Relaxed structures from a DFT study of Si on C's site at the Si core of the Lomer edge dislocation in SiC (F-43m)

They can include metastable forms and reference structures, such as a clean host or a free molecule. Learned potentials proposed many of the starting structures, and made any amorphous part.

The defect in the dipole's cell (C279Si281), relaxed in r2SCAN:
560
Lattice="15.3561 -15.482 -1.5404 15.3562 15.482 1.5401 0 0 12.3218" pbc="T T T"
Si 15.306 -13.822 0
C 13.912 -12.652 0
C 16.96 -12.726 0
Si 15.745 -9.395 0.001
Si 18.824 -9.438 0.002
Si 12.737 -9.318 0
Si 9.729 -9.206 0
C 14.275 -8.263 0
C 17.311 -8.302 0.001
C 20.423 -8.338 0.008
C 8.188 -8.193 0
C 11.27 -8.206 0
Si 6.65 -5.159 0
Si 9.727 -5.159 0
Si 12.737 -5.071 0
Si 15.737 -4.991 0.001
Si 18.823 -4.946 0.001
Si 21.967 -4.877 0.001
Si 25.122 -4.877 0.001
C 8.188 -4.174 0
C 5.178 -4.057 0
C 11.199 -4.057 0
C 14.172 -3.912 0.002
C 17.22 -3.861 0.001
C 20.342 -3.789 0
C 26.747 -3.79 0
C 23.545 -3.69 0
Si 7.024 -1.032 0.003
Si 9.352 -1.033 0.003
Si 4.133 -0.707 0.018
Si 12.243 -0.707 0.018
Si 1.107 -0.589 0.001
Si 15.27 -0.589 0.001
Si 18.365 -0.517 0
Si 28.724 -0.517 0
Si 21.554 -0.363 0
Si 25.535 -0.364 0
C 5.801 0.318 0.032
C 10.576 0.318 0.032
C 15.063 -14.907 1.541
Si 14.072 -11.564 1.54
Si 17.12 -11.632 1.54
C 18.757 -10.559 1.54
C 15.663 -10.489 1.54
C 12.677 -10.373 1.54
Si 8.188 -7.181 1.54
Si 11.273 -7.185 1.54
Si 14.288 -7.195 1.541
Si 17.326 -7.191 1.541
Si 20.431 -7.194 1.544
Si 23.545 -7.2 1.543
C 6.642 -6.175 1.54
C 9.735 -6.174 1.54
C 12.778 -6.117 1.54
C 15.79 -6.083 1.541
C 18.865 -6.069 1.542
C 21.988 -6.03 1.542
Si 8.188 -3.174 1.541
Si 5.248 -3.018 1.542
Si 11.129 -3.018 1.542
Si 14.054 -2.833 1.546
Si 17.103 -2.76 1.541
Si 20.26 -2.665 1.54
Si 26.83 -2.665 1.54
Si 23.545 -2.535 1.54
C 6.771 -2.05 1.541
C 9.605 -2.05 1.541
C 15.475 -1.675 1.542
C 18.566 -1.612 1.541
C 28.524 -1.612 1.541
C 21.775 -1.479 1.54
C 25.315 -1.479 1.54
Si 6.202 1.425 1.543
Si 10.175 1.425 1.543
Si 3.032 1.591 1.539
Si 13.345 1.591 1.539
Si 16.427 1.66 1.54
Si 19.444 1.758 1.54
Si 27.646 1.758 1.54
Si 22.257 2.087 1.54
Si 24.833 2.086 1.54
C 4.765 2.655 1.541
C 11.612 2.655 1.541
C 14.773 2.756 1.54
C 17.821 2.83 1.54
C 20.704 3.049 1.54
C 26.386 3.049 1.54
C 23.545 3.323 1.54
Si 12.909 6.043 1.542
Si 15.988 6.086 1.541
Si 18.996 6.164 1.541
Si 22.004 6.276 1.54
C 8.188 7.12 1.545
C 11.31 7.144 1.548
C 14.422 7.179 1.541
C 17.458 7.219 1.541
C 20.463 7.276 1.54
Si 18.995 10.411 1.54
Si 12.911 10.535 1.541
Si 15.996 10.49 1.541
C 14.513 11.621 1.541
C 17.561 11.57 1.542
C 3.909 -1.778 1.552
C 12.467 -1.778 1.552
C 8.187 2.422 1.599
Si 6.606 5.97 1.555
Si 9.771 5.97 1.555
Si 15.311 -13.821 3.081
C 13.915 -12.652 3.081
C 16.967 -12.726 3.081
Si 15.747 -9.396 3.08
Si 18.827 -9.44 3.08
Si 12.737 -9.318 3.08
Si 9.729 -9.206 3.08
C 14.277 -8.264 3.08
C 17.314 -8.304 3.08
C 20.43 -8.347 3.081
C 8.188 -8.194 3.08
C 11.271 -8.206 3.08
Si 6.65 -5.161 3.081
Si 9.727 -5.161 3.081
Si 12.737 -5.073 3.081
Si 15.736 -4.992 3.082
Si 18.821 -4.944 3.081
Si 21.967 -4.875 3.081
Si 25.122 -4.875 3.081
C 8.188 -4.177 3.081
C 5.178 -4.06 3.082
C 11.198 -4.06 3.082
C 14.172 -3.913 3.084
C 17.218 -3.86 3.081
C 20.341 -3.788 3.081
C 26.748 -3.788 3.081
C 23.545 -3.689 3.081
Si 7.037 -1.039 3.081
Si 9.34 -1.039 3.081
Si 4.168 -0.685 3.083
Si 12.209 -0.685 3.083
Si 1.119 -0.586 3.081
Si 15.258 -0.586 3.081
Si 18.36 -0.516 3.081
Si 28.73 -0.516 3.08
Si 21.553 -0.363 3.08
Si 25.537 -0.363 3.08
C 5.888 0.371 3.084
C 10.489 0.371 3.085
C 2.793 0.511 3.081
C 13.584 0.511 3.081
C 16.67 0.575 3.081
C 19.765 0.673 3.081
C 27.325 0.673 3.081
C 22.727 1.07 3.081
C 24.363 1.07 3.081
Si 8.188 3.575 3.108
Si 4.904 3.764 3.082
Si 11.473 3.763 3.082
Si 14.613 3.85 3.08
Si 17.661 3.918 3.081
Si 20.611 4.101 3.08
Si 26.478 4.101 3.08
Si 23.545 4.289 3.08
C 6.593 4.789 3.085
C 9.784 4.789 3.085
C 12.975 4.923 3.081
C 16.07 4.993 3.081
C 19.056 5.109 3.081
C 22.015 5.271 3.08
C 25.075 5.271 3.08
Si 11.302 8.288 3.084
Si 14.408 8.29 3.081
Si 17.445 8.287 3.081
Si 20.46 8.297 3.081
C 12.868 9.412 3.083
C 15.943 9.399 3.081
C 18.954 9.365 3.081
C 9.745 9.452 3.082
Si 17.678 12.649 3.086
Si 14.63 12.722 3.081
C 16.258 13.807 3.082
C 15.063 -14.907 4.621
Si 14.072 -11.564 4.621
Si 17.12 -11.632 4.621
C 18.757 -10.559 4.621
C 15.663 -10.489 4.621
C 12.677 -10.373 4.621
Si 8.188 -7.183 4.621
Si 11.273 -7.186 4.621
Si 14.288 -7.196 4.621
Si 17.326 -7.192 4.62
Si 20.431 -7.194 4.617
Si 23.545 -7.201 4.618
C 6.642 -6.176 4.621
C 9.735 -6.176 4.621
C 12.779 -6.119 4.621
C 15.791 -6.085 4.62
C 18.866 -6.07 4.619
C 21.988 -6.03 4.619
Si 8.188 -3.174 4.621
Si 5.25 -3.018 4.621
Si 11.126 -3.018 4.621
Si 14.047 -2.827 4.621
Si 17.1 -2.759 4.621
Si 20.259 -2.665 4.621
Si 26.831 -2.665 4.621
Si 23.545 -2.535 4.621
C 6.771 -2.048 4.621
C 9.605 -2.048 4.621
C 3.925 -1.765 4.621
C 12.452 -1.764 4.621
C 15.469 -1.673 4.621
C 18.563 -1.611 4.621
C 28.527 -1.611 4.621
C 21.773 -1.479 4.621
C 25.316 -1.479 4.621
Si 6.23 1.433 4.621
Si 10.146 1.433 4.621
Si 3.044 1.595 4.621
Si 13.333 1.595 4.621
Si 16.422 1.661 4.621
Si 19.442 1.758 4.621
Si 27.648 1.759 4.621
Si 22.256 2.087 4.621
Si 24.833 2.086 4.621
C 8.189 2.407 4.621
C 4.777 2.655 4.621
C 11.6 2.655 4.621
C 14.766 2.756 4.621
C 17.818 2.83 4.621
C 20.703 3.049 4.621
C 26.387 3.049 4.621
C 23.545 3.323 4.621
Si 6.619 5.952 4.621
Si 9.758 5.952 4.621
Si 12.906 6.042 4.621
Si 15.986 6.086 4.621
Si 18.996 6.164 4.621
Si 22.004 6.276 4.621
C 8.188 7.115 4.621
C 11.303 7.135 4.621
C 14.419 7.178 4.621
C 17.456 7.218 4.62
C 20.462 7.276 4.62
Si 18.996 10.409 4.621
Si 12.913 10.538 4.621
Si 15.997 10.49 4.622
C 14.515 11.622 4.621
C 17.561 11.568 4.624
Si 8.188 3.575 6.134
Si 15.306 -13.822 6.161
C 13.912 -12.652 6.161
C 16.96 -12.725 6.161
Si 15.745 -9.396 6.161
Si 18.824 -9.439 6.159
Si 12.737 -9.318 6.161
Si 9.729 -9.206 6.161
C 14.275 -8.263 6.161
C 17.312 -8.303 6.16
C 20.423 -8.338 6.153
C 8.188 -8.193 6.161
C 11.27 -8.206 6.161
Si 6.65 -5.162 6.161
Si 9.727 -5.162 6.161
Si 12.737 -5.073 6.16
Si 15.737 -4.992 6.159
Si 18.822 -4.946 6.16
Si 21.967 -4.877 6.16
Si 25.122 -4.877 6.16
C 8.188 -4.177 6.16
C 5.178 -4.06 6.16
C 11.199 -4.06 6.16
C 14.172 -3.914 6.158
C 17.219 -3.861 6.16
C 20.341 -3.789 6.161
C 26.748 -3.79 6.161
C 23.545 -3.69 6.161
Si 7.037 -1.039 6.161
Si 9.34 -1.039 6.161
Si 4.168 -0.686 6.159
Si 12.209 -0.685 6.159
Si 1.119 -0.586 6.161
Si 15.258 -0.586 6.161
Si 18.36 -0.516 6.161
Si 28.73 -0.516 6.161
Si 21.553 -0.363 6.161
Si 25.537 -0.363 6.161
C 5.888 0.371 6.157
C 10.489 0.371 6.157
C 2.792 0.511 6.161
C 13.584 0.511 6.161
C 16.67 0.575 6.161
C 19.765 0.673 6.161
C 27.325 0.673 6.161
C 22.727 1.07 6.161
C 24.363 1.07 6.161
Si 4.904 3.764 6.16
Si 11.473 3.763 6.16
Si 14.613 3.85 6.161
Si 17.661 3.918 6.161
Si 20.611 4.101 6.161
Si 26.478 4.101 6.161
Si 23.545 4.289 6.161
C 6.593 4.789 6.157
C 9.784 4.789 6.157
C 12.975 4.923 6.161
C 16.07 4.993 6.161
C 19.056 5.109 6.161
C 22.015 5.271 6.161
C 25.075 5.271 6.161
Si 11.302 8.288 6.157
Si 14.407 8.289 6.16
Si 17.445 8.286 6.161
Si 20.46 8.296 6.161
C 12.868 9.412 6.159
C 15.942 9.397 6.161
C 18.954 9.363 6.161
C 9.745 9.451 6.16
Si 14.633 12.723 6.161
Si 17.686 12.655 6.161
C 16.264 13.809 6.161
C 8.188 2.422 7.643
C 15.051 -14.91 7.701
Si 14.068 -11.564 7.701
Si 17.112 -11.632 7.701
C 18.751 -10.558 7.701
C 15.658 -10.487 7.701
C 12.675 -10.372 7.701
Si 8.188 -7.181 7.702
Si 11.273 -7.185 7.701
Si 14.288 -7.195 7.701
Si 17.325 -7.192 7.701
Si 20.433 -7.198 7.7
Si 23.545 -7.203 7.699
C 6.642 -6.174 7.702
C 9.735 -6.174 7.702
C 12.778 -6.117 7.701
C 15.79 -6.084 7.701
C 18.867 -6.072 7.701
C 21.989 -6.033 7.701
Si 8.188 -3.175 7.7
Si 5.247 -3.019 7.7
Si 11.129 -3.018 7.7
Si 14.055 -2.833 7.696
Si 17.103 -2.761 7.7
Si 20.26 -2.666 7.701
Si 26.829 -2.666 7.701
Si 23.545 -2.536 7.701
C 6.771 -2.05 7.701
C 9.605 -2.05 7.701
C 3.909 -1.778 7.69
C 12.467 -1.778 7.69
C 15.475 -1.676 7.7
C 18.566 -1.613 7.701
C 28.523 -1.613 7.701
C 21.775 -1.479 7.701
C 25.315 -1.479 7.701
Si 6.202 1.425 7.699
Si 10.175 1.425 7.699
Si 3.032 1.591 7.703
Si 13.345 1.591 7.703
Si 16.427 1.66 7.702
Si 19.444 1.758 7.701
Si 27.646 1.758 7.701
Si 22.257 2.087 7.701
Si 24.833 2.087 7.701
C 4.765 2.655 7.7
C 11.612 2.655 7.7
C 14.773 2.756 7.701
C 17.821 2.83 7.701
C 20.704 3.049 7.701
C 26.386 3.05 7.701
C 23.545 3.324 7.701
Si 6.606 5.97 7.687
Si 9.77 5.97 7.687
Si 12.909 6.043 7.7
Si 15.988 6.086 7.701
Si 18.996 6.164 7.701
Si 22.004 6.276 7.701
C 8.188 7.119 7.697
C 11.31 7.144 7.693
C 14.421 7.178 7.701
C 17.458 7.218 7.701
C 20.463 7.276 7.701
Si 18.996 10.409 7.7
Si 12.911 10.535 7.7
Si 15.996 10.489 7.7
C 14.514 11.621 7.701
C 17.561 11.568 7.698
Si 8.188 3.696 9.099
Si 15.294 -13.823 9.241
C 13.903 -12.652 9.241
C 16.935 -12.726 9.241
Si 15.745 -9.395 9.241
Si 18.824 -9.44 9.241
Si 12.736 -9.318 9.242
Si 9.729 -9.206 9.242
C 14.275 -8.263 9.242
C 17.312 -8.303 9.241
C 20.427 -8.346 9.241
C 8.188 -8.193 9.242
C 11.27 -8.205 9.242
Si 6.65 -5.159 9.242
Si 9.727 -5.159 9.242
Si 12.737 -5.071 9.242
Si 15.737 -4.992 9.241
Si 18.823 -4.947 9.241
Si 21.968 -4.877 9.241
Si 25.122 -4.878 9.241
C 8.188 -4.174 9.242
C 5.178 -4.057 9.242
C 11.199 -4.057 9.242
C 14.172 -3.912 9.24
C 17.22 -3.862 9.241
C 20.342 -3.79 9.241
C 26.747 -3.79 9.241
C 23.545 -3.691 9.241
Si 7.024 -1.033 9.239
Si 9.352 -1.033 9.239
Si 4.133 -0.707 9.224
Si 12.243 -0.707 9.224
Si 1.107 -0.589 9.241
Si 15.271 -0.589 9.241
Si 18.365 -0.517 9.241
Si 28.724 -0.517 9.241
Si 21.554 -0.364 9.241
Si 25.535 -0.364 9.241
C 5.801 0.318 9.209
C 10.576 0.318 9.21
C 2.767 0.503 9.24
C 13.609 0.503 9.24
C 16.682 0.572 9.241
C 19.77 0.672 9.241
C 27.32 0.673 9.241
C 22.727 1.07 9.241
C 24.362 1.07 9.241
Si 4.889 3.759 9.239
Si 11.487 3.758 9.239
Si 14.621 3.85 9.242
Si 17.665 3.918 9.242
Si 20.612 4.101 9.242
Si 26.477 4.101 9.241
Si 23.545 4.289 9.242
C 6.569 4.823 9.218
C 9.807 4.823 9.218
C 12.982 4.924 9.241
C 16.075 4.995 9.241
C 19.058 5.11 9.241
C 22.015 5.271 9.242
C 25.074 5.271 9.241
Si 11.3 8.284 9.24
Si 14.408 8.289 9.241
Si 17.445 8.287 9.241
Si 20.46 8.297 9.242
C 9.744 9.449 9.241
C 12.866 9.409 9.241
C 15.943 9.398 9.241
C 18.955 9.365 9.242
Si 17.678 12.649 9.236
Si 14.63 12.721 9.241
C 16.257 13.806 9.24
C 15.052 -14.909 10.782
Si 14.068 -11.564 10.782
Si 17.112 -11.632 10.781
C 18.751 -10.558 10.782
C 15.658 -10.487 10.782
C 12.675 -10.372 10.782
Si 8.188 -7.181 10.782
Si 11.273 -7.185 10.782
Si 14.288 -7.195 10.782
Si 17.325 -7.192 10.782
Si 20.433 -7.198 10.783
Si 23.545 -7.203 10.783
C 6.641 -6.174 10.782
C 9.735 -6.174 10.782
C 12.779 -6.117 10.782
C 15.79 -6.083 10.782
C 18.867 -6.072 10.782
C 21.989 -6.033 10.782
Si 8.188 -3.17 10.782
Si 5.248 -3.014 10.782
Si 11.129 -3.014 10.782
Si 14.054 -2.83 10.782
Si 17.105 -2.761 10.782
Si 20.261 -2.666 10.781
Si 26.829 -2.666 10.781
Si 23.545 -2.536 10.781
C 6.773 -2.042 10.782
C 9.603 -2.042 10.782
C 3.911 -1.772 10.782
C 12.466 -1.772 10.782
C 15.478 -1.677 10.782
C 18.568 -1.613 10.782
C 28.522 -1.613 10.781
C 21.775 -1.479 10.781
C 25.314 -1.48 10.781
Si 6.009 1.317 10.782
Si 10.368 1.317 10.782
Si 2.994 1.59 10.782
Si 13.383 1.59 10.782
Si 16.44 1.659 10.782
Si 19.448 1.758 10.782
Si 27.641 1.758 10.782
Si 22.257 2.087 10.782
Si 24.832 2.086 10.782
Si 8.188 2.204 10.782
C 4.695 2.647 10.782
C 11.682 2.647 10.782
C 14.798 2.756 10.782
C 17.83 2.83 10.782
C 20.706 3.05 10.782
C 26.383 3.05 10.782
C 23.545 3.324 10.782
Si 6.618 5.959 10.782
Si 9.759 5.959 10.782
Si 12.909 6.042 10.782
Si 15.988 6.086 10.782
Si 18.997 6.164 10.782
Si 22.004 6.276 10.782
C 8.188 7.116 10.782
C 11.306 7.135 10.782
C 14.421 7.179 10.782
C 17.458 7.219 10.782
C 20.463 7.277 10.782
Si 18.995 10.411 10.782
Si 12.91 10.535 10.781
Si 15.996 10.49 10.781
C 14.513 11.62 10.781
C 17.56 11.57 10.78
C 2.768 0.503 12.324
C 13.609 0.503 12.323
C 16.682 0.573 12.322
C 19.77 0.672 12.322
C 27.32 0.673 12.322
C 22.727 1.07 12.322
C 24.362 1.07 12.322
Si 4.889 3.759 12.325
Si 11.487 3.758 12.325
Si 14.621 3.85 12.322
Si 17.665 3.918 12.322
Si 20.612 4.101 12.322
Si 26.477 4.101 12.322
Si 23.545 4.289 12.322
C 6.569 4.823 12.345
C 9.807 4.823 12.346
C 12.982 4.924 12.323
C 16.075 4.995 12.323
C 19.058 5.11 12.322
C 22.015 5.271 12.322
C 25.074 5.271 12.322
Si 11.3 8.284 12.323
Si 14.408 8.29 12.322
Si 17.445 8.287 12.322
Si 20.46 8.297 12.322
C 9.744 9.449 12.322
C 12.866 9.41 12.322
C 15.943 9.399 12.322
C 18.954 9.365 12.322
Si 14.628 12.721 12.322
Si 17.678 12.652 12.322
C 16.255 13.806 12.322
Si 8.188 3.696 12.465
